Relaxed structures from a DFT study of an interstitial N2 molecule in amorphous In-Zn oxide (In:Zn = 1:2)

They can include metastable forms and reference structures, such as a clean host or a free molecule. Learned potentials proposed many of the starting structures, and made any amorphous part.

A periodic cell (In24N2O84Zn48), relaxed in r2SCAN:
158
Lattice="12.459 0 0 0 12.459 0 0 0 12.459" pbc="T T T"
O 5.939 1.372 0.078
In 12.343 6.823 0.153
Zn 1.816 10.772 0.183
Zn 11.975 1.871 0.333
O 8 11.707 0.261
In 5.305 3.458 0.448
Zn 1.556 4.064 0.378
Zn 8.263 2.247 0.465
Zn 2.82 1.477 0.725
O 10.219 2.84 0.706
Zn 4.889 9.301 0.724
O 7.379 4.019 0.845
Zn 7.906 9.711 0.892
In 9.566 4.836 1.081
O 4.718 5.697 1.104
Zn 11.451 9.494 1.133
O 5.301 11.165 1.148
In 9.85 12.223 1.139
O 11.636 5.214 1.214
In 6.668 6.528 1.322
O 1.209 2.345 1.391
O 8.844 6.796 1.389
O 3.033 9.691 1.408
Zn 6.712 0.111 1.543
O 0.441 10.709 1.542
O 9.7 10.147 1.631
O 6.469 8.626 1.751
O 11.475 0.753 2.021
O -0.001 7.975 1.974
O 8.561 1.234 2.135
Zn 1.616 8.903 2.394
O 3.526 0.913 2.49
O 5.154 3.439 2.567
Zn 3.826 4.962 2.684
In 3.792 11.322 2.656
In 10.439 2.469 2.84
O 1.85 4.859 2.834
Zn 7.123 3.923 2.982
Zn 12.269 5.181 2.999
O 9.172 4.227 3.097
In 0.203 11.912 3.193
O 6.956 5.908 3.277
In 1.531 2.734 3.375
O 6.372 0.201 3.485
Zn 9.2 10.081 3.508
Zn 8.825 6.472 3.625
Zn 6.325 9.053 3.604
O 12.046 3.413 3.841
Zn 11.55 8.179 3.77
In 4.952 1.828 3.878
O 9.827 11.872 3.896
O 9.624 8.22 4.122
O 4.784 10.258 4.116
O 2.136 11.279 4.05
O 2.089 8.223 4.189
In 8.269 0.808 4.35
O 12.033 10.081 4.264
Zn 1.881 6.224 4.419
O 0.725 1.018 4.526
O 3.864 5.618 4.515
O 12.218 6.478 4.461
O 6.996 2.732 4.632
Zn 5.716 6.097 4.731
O 7.59 10.056 4.662
O 3.056 2.616 4.752
Zn 3.826 8.674 4.816
O 9.872 2.106 4.895
O 5.633 7.976 5.081
Zn 2.56 0.436 5.216
Zn 8.85 3.78 5.205
Zn 1.319 9.869 5.151
O 9.207 5.707 5.434
Zn 10.884 11.255 5.367
In 6.068 11.489 5.371
O 4.632 0.607 5.603
In 11.813 2.035 5.808
Zn 3.495 4.213 5.806
Zn 8.729 8.852 5.804
O 6.458 5.298 6.236
In 11.146 5.905 6.176
O 7.77 0.052 6.286
Zn 6.336 3.434 6.436
O 1.823 5.609 6.371
O 11.472 0.041 6.737
O 11.607 3.943 6.712
O 10.074 9.993 6.658
O 3.524 8.628 6.807
O 1.078 9.677 7.042
O 4.548 3.271 7.136
In 5.693 8.563 7.094
O 2.592 12.266 7.125
O 8.295 3.35 7.182
O 7.765 8.028 7.233
O 5.368 10.663 7.211
Zn 1.089 4.107 7.323
In 1.7 7.564 7.276
O 0.918 2.142 7.388
In 8.037 5.886 7.369
O 11.978 7.395 7.47
Zn 3.187 10.451 7.496
Zn 0.74 0.091 7.634
In 4.156 1.297 7.594
Zn 7.795 1.502 7.62
N 4.745 6.369 7.641
Zn 11.684 9.363 7.552
N 3.96 5.664 7.944
Zn 10.082 3.561 8.038
In 9.686 11.597 7.967
O 9.958 5.535 8.073
O 6.106 1.075 8.633
Zn 6.312 11.581 8.628
O 9.312 0.969 8.681
Zn 11.021 6.691 9.144
Zn 8.006 8.797 9.1
O 8.054 10.763 9.064
O 1.788 4.201 9.221
O 7.057 5.652 9.194
O 5.916 8.555 9.195
O 11.198 10.554 9.167
O 1.947 7.607 9.31
O 3.303 1.668 9.487
O 3.112 10.551 9.499
O 0.772 0.323 9.615
In 0.656 2.416 9.56
O 11.021 2.963 9.58
O 9.641 7.949 9.722
Zn 1.703 9.298 9.986
In 3.702 3.634 10.124
Zn 2.655 12.384 10.094
Zn 1.669 5.924 10.208
In 5.631 6.805 10.276
Zn 4.704 9.698 10.262
Zn 9.902 1.53 10.408
Zn 6.4 1.652 10.499
O 3.882 5.701 10.513
Zn 10.944 9.236 10.472
O 12.136 6.08 10.571
O 5.719 11.353 10.561
Zn 12.028 11.693 10.638
O 5.721 3.513 10.762
In 7.668 4.449 10.77
O 8.213 2.368 10.969
Zn 11.279 4.331 10.98
Zn 7.639 10.974 10.977
O 0.599 10.11 11.257
O 9.554 5.216 11.408
O 0.326 3.147 11.525
O 7.883 9.101 11.525
O 4.483 8.251 11.633
O 10.871 0.366 11.714
O 7.023 6.346 11.743
In 8.995 7.336 11.701
Zn 4.837 12.241 12.041
O 10.924 8.315 12.118
O 2.865 12.323 12.065
O 3.315 3.18 12.245
O 1.763 5.979 12.328
Zn 3.568 6.593 12.286

A periodic cell (In24N2O84Zn48), relaxed in HSE06:
158
Lattice="12.459 0 0 0 12.459 0 0 0 12.459" pbc="T T T"
O 5.933 1.369 0.064
In 12.338 6.817 0.167
Zn 1.82 10.776 0.188
Zn 11.965 1.866 0.341
O 8.005 11.699 0.261
Zn 1.551 4.048 0.361
Zn 8.26 2.26 0.46
In 5.308 3.446 0.45
Zn 2.826 1.467 0.735
O 10.216 2.85 0.712
Zn 4.887 9.285 0.732
O 7.368 4.016 0.849
Zn 7.92 9.702 0.898
In 9.557 4.839 1.093
O 4.72 5.699 1.107
Zn 11.457 9.494 1.14
O 5.301 11.151 1.148
In 9.845 12.227 1.129
O 11.615 5.231 1.224
In 6.662 6.53 1.322
O 1.212 2.335 1.393
O 8.83 6.789 1.383
O 3.034 9.692 1.414
Zn 6.708 0.103 1.533
O 9.71 10.166 1.635
O 0.447 10.716 1.551
O 6.47 8.619 1.759
O 11.461 0.744 2.025
O 0.004 7.98 1.975
O 8.567 1.229 2.121
Zn 1.613 8.917 2.406
O 3.552 0.883 2.477
O 5.141 3.422 2.556
Zn 3.821 4.953 2.679
In 3.795 11.308 2.654
In 10.427 2.461 2.835
O 1.844 4.853 2.855
Zn 7.115 3.928 2.976
Zn 12.268 5.177 3.005
O 9.172 4.22 3.091
In 0.199 11.914 3.191
O 6.95 5.912 3.27
In 1.505 2.735 3.369
O 6.381 0.205 3.476
Zn 9.215 10.094 3.516
Zn 8.815 6.478 3.635
Zn 6.315 9.058 3.612
O 12.032 3.402 3.825
Zn 11.55 8.181 3.774
In 4.955 1.81 3.858
O 9.818 11.883 3.913
O 2.132 11.287 4.041
O 9.624 8.228 4.129
O 4.779 10.264 4.12
O 2.091 8.23 4.197
In 8.265 0.815 4.341
O 12.022 10.103 4.267
Zn 1.885 6.228 4.431
O 0.705 1.018 4.521
O 3.874 5.615 4.503
O 12.211 6.478 4.466
O 6.998 2.733 4.609
O 3.043 2.591 4.712
Zn 5.723 6.108 4.74
O 7.587 10.06 4.653
Zn 3.823 8.686 4.837
O 9.876 2.103 4.885
O 5.626 7.984 5.095
Zn 1.307 9.879 5.143
Zn 2.565 0.446 5.2
Zn 8.855 3.78 5.198
O 9.216 5.707 5.434
Zn 10.876 11.284 5.385
In 6.07 11.495 5.361
O 4.638 0.607 5.586
In 11.806 2.039 5.803
Zn 3.515 4.185 5.753
Zn 8.723 8.88 5.809
O 6.48 5.307 6.236
In 11.142 5.911 6.171
O 7.745 0.065 6.251
Zn 6.362 3.443 6.415
O 1.831 5.63 6.385
O 11.604 3.954 6.696
O 10.079 10.008 6.672
O 11.481 0.057 6.753
O 3.527 8.635 6.826
O 1.081 9.663 7.032
O 4.567 3.25 7.072
In 5.692 8.568 7.098
O 2.609 12.289 7.119
O 8.302 3.326 7.171
O 7.759 8.031 7.23
O 5.389 10.66 7.204
Zn 1.085 4.129 7.329
In 1.701 7.573 7.284
O 0.891 2.169 7.395
In 8.034 5.899 7.372
O 11.976 7.386 7.465
Zn 11.691 9.351 7.541
Zn 3.2 10.469 7.5
Zn 0.76 0.132 7.634
In 4.196 1.299 7.579
Zn 7.831 1.473 7.611
N 4.711 6.354 7.639
Zn 10.079 3.584 8.025
N 3.975 5.616 7.955
In 9.73 11.569 8.021
O 9.948 5.547 8.057
O 6.129 1.067 8.62
Zn 6.339 11.575 8.624
O 9.318 0.927 8.701
Zn 11.015 6.684 9.14
Zn 8.01 8.782 9.098
O 8.072 10.745 9.071
O 1.78 4.188 9.24
O 7.067 5.658 9.204
O 5.909 8.528 9.189
O 11.227 10.535 9.184
O 1.905 7.61 9.312
O 3.382 1.668 9.477
O 3.115 10.561 9.498
O 0.783 0.361 9.621
In 0.607 2.439 9.554
O 10.997 2.98 9.581
O 9.645 7.944 9.74
Zn 1.713 9.314 9.982
Zn 2.668 12.413 10.088
In 3.686 3.626 10.154
Zn 1.647 5.925 10.214
In 5.629 6.794 10.282
Zn 4.706 9.686 10.251
Zn 9.887 1.542 10.414
Zn 6.39 1.676 10.482
O 3.883 5.694 10.508
Zn 10.95 9.22 10.489
O 12.116 6.077 10.586
O 5.721 11.338 10.553
Zn 12.053 11.704 10.636
O 5.71 3.528 10.774
In 7.654 4.46 10.782
O 8.202 2.391 10.963
Zn 11.259 4.334 11.002
Zn 7.625 10.945 10.985
O 0.603 10.115 11.262
O 9.531 5.216 11.427
O 0.309 3.138 11.524
O 7.897 9.084 11.54
O 4.478 8.247 11.629
O 10.867 0.361 11.711
O 7.014 6.349 11.748
In 8.997 7.326 11.709
Zn 4.846 12.223 12.042
O 10.926 8.3 12.134
O 2.873 12.324 12.058
O 3.318 3.178 12.256
O 1.751 5.977 12.33
Zn 3.567 6.575 12.28
